Relaxed structures from a DFT study of Cu substituting for Ru at the Σ7 (321)[-111] symmetric tilt grain boundary in CsCl-type RuAl

They can include metastable forms and reference structures, such as a clean host or a free molecule. Learned potentials proposed many of the starting structures, and made any amorphous part.

A slab (Al90CuRu89, net moment 8.6 μB), relaxed in r2SCAN with the first 24 atoms held:
180
Lattice="8.6113 -6.4441 0 6.889 6.4441 0 0 0 36.19" pbc="T T F"
Al 6.046 -1.102 15.931
Al 11.212 -1.102 15.931
Al 7.768 5.342 15.931
Ru 3.434 -1.059 16.024
Ru 8.601 -1.059 16.024
Ru 13.768 -1.059 16.024
Ru 1.659 0.991 17.229
Ru 6.826 0.991 17.229
Ru 11.992 0.991 17.229
Al 7.652 -5.491 17.29
Al 4.207 0.953 17.29
Al 9.374 0.953 17.29
Ru 6.867 -3.093 17.421
Ru 12.033 -3.093 17.421
Ru 8.589 3.351 17.421
Al 4.282 -3.061 17.555
Al 9.449 -3.061 17.555
Al 6.005 3.383 17.555
Ru 3.332 -0.911 18.633
Ru 8.499 -0.911 18.633
Ru 13.665 -0.911 18.633
Al 5.945 -0.894 18.704
Al 11.111 -0.894 18.704
Al 7.667 5.55 18.704
Al 7.631 -5.663 6.506
Al 4.186 0.781 6.506
Al 9.353 0.781 6.506
Ru 1.624 0.766 6.578
Ru 6.791 0.766 6.578
Ru 11.957 0.766 6.578
Ru 5.246 -1.435 7.225
Ru 10.412 -1.435 7.225
Ru 6.968 5.009 7.225
Al 2.676 -1.515 7.281
Al 7.843 -1.515 7.281
Al 13.01 -1.515 7.281
Ru 8.778 -3.811 7.876
Ru 5.334 2.633 7.876
Ru 10.501 2.633 7.876
Al 6.173 -3.742 7.994
Al 11.34 -3.742 7.994
Al 7.895 2.702 7.994
Ru 3.468 0.365 8.843
Ru 8.635 0.365 8.843
Ru 13.802 0.365 8.844
Al 0.883 0.329 8.906
Al 6.05 0.329 8.906
Al 11.217 0.329 8.906
Ru 6.952 -1.952 9.628
Ru 12.119 -1.952 9.628
Al 4.36 -1.943 9.615
Al 9.526 -1.943 9.615
Al 6.082 4.501 9.615
Ru 8.674 4.492 9.628
Al 7.852 -4.229 10.345
Al 4.407 2.215 10.344
Al 9.574 2.215 10.344
Ru 10.421 -4.228 10.375
Ru 6.976 2.216 10.375
Ru 12.143 2.216 10.375
Al 2.618 -0.106 11.221
Ru 5.199 -0.101 11.215
Al 7.785 -0.106 11.221
Ru 10.366 -0.102 11.215
Al 12.952 -0.106 11.221
Ru 6.921 6.342 11.215
Ru 3.467 -2.402 12.016
Al 6.037 -2.399 12.049
Ru 8.633 -2.402 12.016
Al 11.204 -2.399 12.049
Ru 5.189 4.042 12.016
Al 7.76 4.045 12.049
Al 9.552 -4.683 12.733
Al 6.108 1.761 12.733
Al 11.274 1.761 12.733
Ru 6.961 -4.679 12.751
Ru 3.517 1.765 12.75
Ru 8.684 1.765 12.75
Ru 1.738 -0.558 13.602
Al 4.332 -0.572 13.589
Ru 6.904 -0.559 13.602
Al 9.499 -0.572 13.589
Ru 12.071 -0.558 13.602
Al 14.666 -0.572 13.589
Al 7.702 -2.863 14.445
Al 4.257 3.582 14.444
Al 9.424 3.582 14.444
Ru 5.109 -2.897 14.514
Ru 10.276 -2.897 14.514
Ru 6.832 3.547 14.515
Al 2.778 1.297 15.032
Al 7.944 1.297 15.032
Al 13.111 1.297 15.032
Ru 8.77 -5.151 15.141
Ru 5.326 1.293 15.142
Ru 10.492 1.294 15.141
Ru 8.637 -4.948 19.431
Ru 5.194 1.496 19.433
Ru 10.358 1.497 19.435
Al 2.626 1.494 19.509
Al 7.793 1.492 19.509
Al 12.959 1.492 19.51
Ru 6.789 3.755 20.149
Ru 5.067 -2.688 20.15
Al 7.637 -2.708 20.17
Ru 10.235 -2.686 20.151
Al 4.193 3.739 20.172
Al 9.359 3.737 20.17
Ru 1.688 -0.379 21.026
Al 4.283 -0.356 21.028
Ru 6.854 -0.38 21.027
Al 9.449 -0.356 21.03
Ru 12.02 -0.378 21.03
Al 14.615 -0.359 21.029
Ru 6.861 -4.512 21.834
Al 9.447 -4.521 21.83
Ru 3.419 1.937 21.833
Al 6.006 1.925 21.843
Ru 8.584 1.936 21.833
Al 11.17 1.923 21.842
Ru 3.397 -2.215 22.572
Al 5.969 -2.22 22.576
Ru 8.563 -2.215 22.571
Al 11.141 -2.217 22.591
Ru 5.12 4.226 22.576
Al 7.689 4.223 22.575
Ru 8.579 -6.357 23.431
Al 2.558 0.079 23.414
Ru 5.138 0.088 23.431
Al 7.725 0.084 23.417
Ru 10.302 0.085 23.433
Al 12.885 0.072 23.425
Ru 10.3 -4.071 24.197
Al 7.728 -4.043 24.21
Al 4.284 2.397 24.215
Ru 6.867 2.379 24.22
Al 9.451 2.391 24.207
Ru 12.03 2.38 24.217
Al 4.253 -1.766 24.968
Ru 6.835 -1.757 24.976
Al 9.419 -1.774 24.973
Ru 12.004 -1.77 25.013
Al 5.974 4.681 24.977
Ru 8.558 4.678 24.968
Ru 3.44 0.546 25.806
Al 0.868 0.55 25.841
Al 6.029 0.556 25.847
Ru 8.596 0.55 25.81
Al 11.196 0.551 25.845
Ru 13.774 0.555 25.807
Al 11.146 -3.628 26.549
Al 6.008 -3.602 26.603
Ru 8.591 -3.616 26.601
Ru 5.14 2.843 26.627
Al 7.732 2.842 26.61
Ru 10.315 2.842 26.584
Al 2.527 -1.318 27.289
Ru 5.114 -1.299 27.349
Al 7.685 -1.328 27.297
Al 12.883 -1.274 27.316
Ru 6.847 5.148 27.347
Ru 10.279 -1.314 27.375
Al 7.778 -5.433 28.224
Al 4.366 1.002 28.185
Al 9.53 1.046 28.192
Ru 1.803 1 28.314
Ru 6.971 0.983 28.326
Ru 12.11 1.006 28.295
Al 4.326 -3.161 28.928
Al 9.459 -3.185 28.936
Cu 12.038 -3.124 28.892
Ru 6.89 -3.093 28.989
Al 6.061 3.285 28.95
Ru 8.625 3.364 28.987
Ru 3.277 -0.891 29.631
Ru 8.47 -0.884 29.62
Al 5.845 -0.867 29.689
Ru 13.625 -0.946 29.653
Al 11.056 -0.844 29.69
Al 7.56 5.591 29.689

A slab (Al90CuRu89, net moment 8.1 μB), relaxed in r2SCAN with the first 24 atoms held:
180
Lattice="8.6113 -6.4441 0 6.889 6.4441 0 0 0 36.19" pbc="T T F"
Al 6.046 -1.102 15.931
Al 11.212 -1.102 15.931
Al 7.768 5.342 15.931
Ru 3.434 -1.059 16.024
Ru 8.601 -1.059 16.024
Ru 13.768 -1.059 16.024
Ru 1.659 0.991 17.229
Ru 6.826 0.991 17.229
Ru 11.992 0.991 17.229
Al 7.652 -5.491 17.29
Al 4.207 0.953 17.29
Al 9.374 0.953 17.29
Ru 6.867 -3.093 17.421
Ru 12.033 -3.093 17.421
Ru 8.589 3.351 17.421
Al 4.282 -3.061 17.555
Al 9.449 -3.061 17.555
Al 6.005 3.383 17.555
Ru 3.332 -0.911 18.633
Ru 8.499 -0.911 18.633
Ru 13.665 -0.911 18.633
Al 5.945 -0.894 18.704
Al 11.111 -0.894 18.704
Al 7.667 5.55 18.704
Al 7.634 -5.664 6.507
Al 4.189 0.781 6.507
Al 9.356 0.78 6.507
Ru 1.627 0.767 6.577
Ru 6.793 0.767 6.577
Ru 11.96 0.767 6.577
Ru 5.245 -1.436 7.225
Ru 10.412 -1.436 7.225
Ru 6.968 5.008 7.225
Al 2.676 -1.514 7.281
Al 7.843 -1.514 7.282
Al 13.01 -1.514 7.282
Ru 8.778 -3.81 7.876
Ru 5.334 2.634 7.876
Ru 10.501 2.634 7.876
Al 6.173 -3.742 7.994
Al 11.34 -3.742 7.994
Al 7.896 2.702 7.994
Ru 3.469 0.365 8.844
Ru 8.635 0.365 8.844
Ru 13.802 0.365 8.844
Al 0.883 0.329 8.904
Al 6.05 0.329 8.905
Al 11.217 0.329 8.905
Ru 6.952 -1.952 9.629
Ru 12.119 -1.952 9.629
Al 4.36 -1.943 9.615
Al 9.527 -1.943 9.615
Al 6.082 4.501 9.615
Ru 8.674 4.492 9.628
Al 7.852 -4.229 10.344
Al 4.407 2.216 10.344
Al 9.574 2.216 10.344
Ru 10.421 -4.228 10.375
Ru 6.976 2.216 10.375
Ru 12.143 2.216 10.375
Al 2.618 -0.106 11.221
Ru 5.199 -0.101 11.215
Al 7.785 -0.106 11.221
Ru 10.366 -0.101 11.215
Al 12.952 -0.106 11.221
Ru 6.921 6.343 11.215
Ru 3.467 -2.402 12.016
Al 6.038 -2.399 12.049
Ru 8.634 -2.402 12.016
Al 11.204 -2.399 12.049
Ru 5.189 4.042 12.016
Al 7.76 4.045 12.049
Al 9.552 -4.683 12.733
Al 6.108 1.761 12.733
Al 11.275 1.761 12.733
Ru 6.961 -4.679 12.75
Ru 3.517 1.765 12.751
Ru 8.684 1.765 12.75
Ru 1.738 -0.559 13.602
Al 4.332 -0.572 13.589
Ru 6.905 -0.558 13.602
Al 9.499 -0.572 13.589
Ru 12.071 -0.558 13.602
Al 14.666 -0.571 13.588
Al 7.702 -2.862 14.444
Al 4.257 3.581 14.445
Al 9.424 3.581 14.444
Ru 5.109 -2.896 14.513
Ru 10.276 -2.897 14.514
Ru 6.832 3.547 14.514
Al 2.777 1.297 15.032
Al 7.944 1.297 15.031
Al 13.111 1.298 15.032
Ru 8.77 -5.15 15.141
Ru 5.325 1.293 15.142
Ru 10.493 1.294 15.142
Ru 8.639 -4.951 19.434
Ru 5.195 1.495 19.435
Ru 10.359 1.499 19.43
Al 2.627 1.492 19.508
Al 7.792 1.495 19.509
Al 12.96 1.492 19.51
Ru 5.066 -2.688 20.149
Ru 10.233 -2.69 20.148
Al 7.632 -2.71 20.159
Al 4.193 3.739 20.176
Al 9.357 3.738 20.169
Ru 6.785 3.757 20.154
Ru 1.687 -0.38 21.028
Al 4.282 -0.359 21.032
Ru 6.855 -0.377 21.029
Al 9.45 -0.356 21.026
Ru 12.021 -0.379 21.026
Al 14.613 -0.362 21.033
Ru 6.865 -4.508 21.835
Al 9.453 -4.522 21.842
Ru 3.42 1.933 21.831
Al 6.005 1.925 21.847
Ru 8.587 1.935 21.833
Al 11.173 1.922 21.839
Ru 3.392 -2.219 22.574
Al 5.968 -2.213 22.579
Ru 8.554 -2.218 22.552
Al 11.134 -2.22 22.577
Ru 5.118 4.224 22.584
Al 7.684 4.22 22.575
Ru 8.578 -6.357 23.432
Al 2.556 0.083 23.415
Ru 5.134 0.086 23.438
Al 7.725 0.081 23.426
Ru 10.3 0.085 23.426
Al 12.885 0.078 23.419
Ru 10.313 -4.062 24.218
Al 7.736 -4.044 24.219
Al 4.285 2.399 24.211
Ru 6.868 2.378 24.222
Al 9.452 2.382 24.218
Ru 12.038 2.389 24.206
Al 9.395 -1.777 24.915
Al 4.253 -1.779 24.973
Ru 6.837 -1.757 24.991
Ru 11.977 -1.754 25.004
Al 5.967 4.68 24.974
Ru 8.554 4.678 24.965
Ru 3.445 0.533 25.807
Ru 8.621 0.515 25.839
Ru 13.76 0.55 25.811
Al 0.861 0.558 25.838
Al 11.207 0.58 25.803
Al 6.038 0.553 25.854
Al 6.015 -3.596 26.604
Ru 8.628 -3.574 26.604
Al 11.193 -3.649 26.591
Ru 5.146 2.843 26.588
Al 7.732 2.831 26.604
Ru 10.316 2.823 26.599
Al 2.512 -1.331 27.271
Al 7.643 -1.33 27.335
Cu 10.277 -1.312 27.319
Al 12.905 -1.325 27.302
Ru 6.851 5.147 27.345
Ru 5.081 -1.287 27.368
Al 7.789 -5.42 28.177
Al 4.365 1.06 28.209
Al 9.499 1.059 28.232
Ru 1.8 0.962 28.317
Ru 6.958 1.001 28.312
Ru 12.082 0.954 28.267
Al 4.339 -3.191 28.93
Ru 12.018 -3.075 28.934
Al 6.02 3.291 28.94
Al 9.469 -3.201 28.974
Ru 6.886 -3.138 28.977
Ru 8.615 3.382 28.99
Ru 3.286 -0.907 29.608
Ru 8.537 -0.902 29.591
Ru 13.623 -0.87 29.629
Al 5.924 -0.891 29.679
Al 11.034 -0.875 29.683
Al 7.543 5.589 29.697
